Relaxed structures: P-43m Cu3VS4(100) on Pnma MoO3(100)

2 cells of Cu3VS4(100) on 4 of MoO3(100), with [011] along [010]; the film is strained by +3.3% and −2.4% in the plane and +0.0% along its normal. The learned potential PET-MAD placed the film on the substrate, for up to three pairs of terminations. DFT then relaxed up to 6 Å on each side of the interface, with the rest of the substrate held and the rest of the film rigid, and the same atoms of each slab alone.

The interface (30 Cu, 24 Mo, 72 O, 40 S and 10 V atoms), relaxed in r2SCAN+rVV10:
176
Lattice="7.3737 0 0 0 7.8029 0 0 0 60.48" pbc="T T F"
O 0.919 0.112 6.513
O 4.606 0.112 6.513
O 0.919 4.014 6.513
O 4.606 4.014 6.513
Mo 0.919 0.282 8.169
Mo 4.606 0.282 8.169
Mo 0.919 4.184 8.169
Mo 4.606 4.184 8.169
O 0.918 2.015 8.385
O 4.605 2.015 8.385
O 0.918 5.917 8.385
O 4.605 5.917 8.385
O 2.762 3.886 8.71
O 6.449 3.886 8.71
O 2.762 7.787 8.71
O 6.449 7.787 8.71
O 0.917 0.001 10.547
O 4.604 0.001 10.547
O 0.917 3.903 10.547
O 4.604 3.903 10.547
O 2.76 1.88 10.847
O 6.447 1.88 10.847
O 2.76 5.781 10.847
O 6.447 5.781 10.847
Mo 2.764 3.609 11.075
Mo 6.451 3.609 11.075
Mo 2.764 7.51 11.075
Mo 6.451 7.51 11.075
O 2.765 3.767 12.739
O 6.452 3.767 12.739
O 2.765 7.669 12.739
O 6.452 7.669 12.739
O 0.922 1.817 13.334
O 4.609 1.817 13.334
O 0.922 5.718 13.334
O 4.609 5.718 13.334
Mo 0.922 1.651 15
Mo 4.609 1.651 15
Mo 0.922 5.553 15
Mo 4.609 5.553 15
O 0.922 3.819 15.223
O 4.609 3.819 15.223
O 0.922 7.721 15.223
O 4.609 7.721 15.223
O 2.765 1.95 15.531
O 6.452 1.95 15.531
O 2.765 5.852 15.531
O 6.452 5.852 15.531
O 0.922 1.951 17.351
O 4.609 1.951 17.351
O 0.922 5.853 17.351
O 4.609 5.853 17.351
O 2.765 0.082 17.659
O 6.452 0.082 17.659
O 2.765 3.984 17.659
O 6.452 3.984 17.659
Mo 2.765 2.25 17.882
Mo 6.452 2.25 17.882
Mo 2.765 6.152 17.882
Mo 6.452 6.152 17.882
O 2.765 2.085 19.548
O 6.452 2.085 19.548
O 2.765 5.986 19.548
O 6.452 5.986 19.548
O 0.922 0.134 20.142
O 4.609 0.134 20.142
O 0.922 4.035 20.142
O 4.609 4.035 20.142
Mo 0.915 0.29 21.805
Mo 4.61 0.29 21.805
Mo 0.912 4.196 21.804
Mo 4.614 4.195 21.804
O 0.96 2.026 22.026
O 4.564 2.026 22.026
O 0.882 5.932 22.024
O 4.641 5.932 22.025
O 6.449 0.041 22.33
O 6.449 3.886 22.344
O 2.762 3.973 22.363
O 2.762 7.744 22.386
O 0.913 7.778 24.143
O 4.608 7.779 24.146
O 0.924 3.912 24.19
O 4.597 3.911 24.192
O 2.761 1.88 24.264
O 6.449 1.882 24.488
O 6.446 5.778 24.534
Mo 2.76 7.525 24.632
Mo 2.76 3.57 24.665
Mo 6.448 3.628 24.731
O 2.761 5.781 24.749
Mo 6.447 7.531 24.718
O 2.753 0.237 26.277
O 2.754 3.417 26.373
O 6.448 3.744 26.396
O 6.448 7.722 26.377
Cu 2.739 1.723 27.485
S 0.933 1.797 28.814
S 4.54 1.797 28.821
S 0.832 5.7 28.756
S 4.639 5.7 28.75
Cu 0.913 3.785 29.982
Cu 4.551 3.789 29.983
V 6.421 5.699 29.985
Cu 0.912 7.612 29.985
Cu 4.552 7.609 29.986
V 2.734 1.801 30.089
S 2.732 3.613 31.336
S 6.419 3.896 31.286
S 6.419 7.498 31.29
S 2.732 7.79 31.336
Cu 2.731 1.798 32.721
Cu 6.418 5.695 32.688
S 0.931 1.794 34.097
S 4.531 1.796 34.099
S 0.844 5.697 34.099
S 4.617 5.695 34.097
Cu 0.886 3.743 35.319
Cu 4.571 3.745 35.324
Cu 0.884 7.646 35.324
Cu 4.573 7.645 35.319
V 2.73 1.793 35.374
V 6.417 5.694 35.374
S 2.726 3.599 36.642
S 6.416 3.89 36.642
S 6.413 7.501 36.642
S 2.729 7.791 36.642
Cu 2.73 1.793 38.038
Cu 6.417 5.695 38.038
S 0.931 1.794 39.439
S 4.531 1.796 39.44
S 0.844 5.697 39.44
S 4.617 5.695 39.439
V 2.73 1.793 40.715
Cu 0.886 3.743 40.661
Cu 4.571 3.745 40.666
V 6.417 5.694 40.715
Cu 0.884 7.646 40.666
Cu 4.573 7.645 40.661
S 2.726 3.599 41.983
S 6.416 3.89 41.984
S 6.413 7.501 41.983
S 2.729 7.791 41.984
Cu 2.73 1.793 43.38
Cu 6.417 5.695 43.38
S 0.931 1.794 44.781
S 4.531 1.796 44.782
S 0.844 5.697 44.782
S 4.617 5.695 44.781
Cu 0.886 3.743 46.003
Cu 4.571 3.745 46.007
Cu 0.884 7.646 46.007
Cu 4.573 7.645 46.003
V 2.73 1.793 46.057
V 6.417 5.694 46.057
S 2.726 3.599 47.325
S 6.416 3.89 47.326
S 6.413 7.501 47.325
S 2.729 7.791 47.326
Cu 2.732 1.796 48.741
Cu 6.413 5.697 48.704
S 0.932 1.793 50.149
S 4.531 1.791 50.145
S 0.841 5.695 50.103
S 4.619 5.692 50.106
Cu 0.925 3.77 51.346
Cu 4.544 3.76 51.348
V 6.419 5.692 51.35
Cu 4.539 7.623 51.344
Cu 0.924 7.621 51.351
V 2.732 1.791 51.455
S 2.731 0.013 52.691
S 2.73 3.569 52.689
S 6.42 3.857 52.663
S 6.415 7.531 52.658
Cu 6.407 5.694 53.827

The strained slab of P-43m Cu3VS4(100) alone (30 Cu, 40 S and 10 V atoms), relaxed in r2SCAN+rVV10:
80
Lattice="7.3737 0 0 0 7.8029 0 0 0 40.32" pbc="T T F"
Cu 2.718 1.766 7.054
S 0.883 1.763 8.216
S 4.552 1.764 8.217
S 0.815 5.664 8.195
S 4.619 5.665 8.197
Cu 0.897 3.748 9.43
Cu 4.537 3.75 9.431
V 6.404 5.664 9.43
Cu 0.897 7.58 9.429
Cu 4.539 7.582 9.43
V 2.718 1.763 9.528
S 6.404 3.86 10.73
S 6.405 7.469 10.731
S 2.717 3.568 10.769
S 2.718 7.76 10.766
Cu 6.405 5.664 12.131
Cu 2.718 1.761 12.16
S 0.917 1.759 13.543
S 4.517 1.761 13.544
S 0.831 5.662 13.544
S 4.604 5.66 13.543
V 2.717 1.758 14.819
Cu 0.873 3.708 14.764
Cu 4.558 3.71 14.769
V 6.404 5.659 14.819
Cu 0.871 7.612 14.769
Cu 4.56 7.61 14.764
S 2.713 3.565 16.087
S 6.403 3.855 16.088
S 6.4 7.466 16.087
S 2.716 7.756 16.088
Cu 2.717 1.759 17.483
Cu 6.404 5.66 17.483
S 0.917 1.759 18.884
S 4.517 1.761 18.885
S 0.831 5.662 18.885
S 4.604 5.66 18.884
Cu 0.873 3.708 20.106
Cu 4.558 3.71 20.111
Cu 0.871 7.612 20.111
Cu 4.56 7.61 20.106
V 2.717 1.758 20.16
V 6.404 5.659 20.16
S 2.713 3.565 21.428
S 6.403 3.855 21.429
S 6.4 7.466 21.428
S 2.716 7.756 21.429
Cu 2.717 1.759 22.825
Cu 6.404 5.66 22.825
S 0.917 1.759 24.226
S 4.517 1.761 24.227
S 0.831 5.662 24.227
S 4.604 5.66 24.226
Cu 0.873 3.708 25.448
Cu 4.56 7.61 25.448
V 2.717 1.758 25.502
Cu 4.558 3.71 25.453
V 6.404 5.659 25.502
Cu 0.871 7.612 25.453
S 2.713 3.565 26.77
S 6.403 3.855 26.771
S 6.4 7.466 26.77
S 2.716 7.756 26.771
Cu 6.399 5.662 28.149
Cu 2.718 1.761 28.186
S 0.828 5.661 29.548
S 0.919 1.758 29.593
S 4.517 1.756 29.59
S 4.605 5.658 29.552
Cu 0.912 3.735 30.791
Cu 4.53 3.726 30.793
V 6.405 5.657 30.795
Cu 0.911 7.586 30.796
Cu 4.526 7.588 30.789
V 2.718 1.756 30.899
S 2.717 3.534 32.134
S 6.407 3.822 32.108
S 6.401 7.497 32.103
S 2.717 7.782 32.136
Cu 6.394 5.66 33.272
